Relaxed crystal structures

Lu2O2(SO4) (I-42m), relaxed in r2SCAN:
{"group": "I-42m", "cell": {"a": 3.931, "c": 14.028}, "sites": [["Lu", "4e", 0, 0, 0.3227], ["S", "2a", 0, 0, 0], ["O", "4d", 0, 0.5, 0.25], ["O", "8i", 0.2129, 0.2129, 0.0623]]}

Lu2O2(SO4) (I-42m), relaxed in PBE:
{"group": "I-42m", "cell": {"a": 3.971, "c": 14.166}, "sites": [["Lu", "4e", 0, 0, 0.3225], ["S", "2a", 0, 0, 0], ["O", "4d", 0, 0.5, 0.25], ["O", "8i", 0.2126, 0.2126, 0.0624]]}
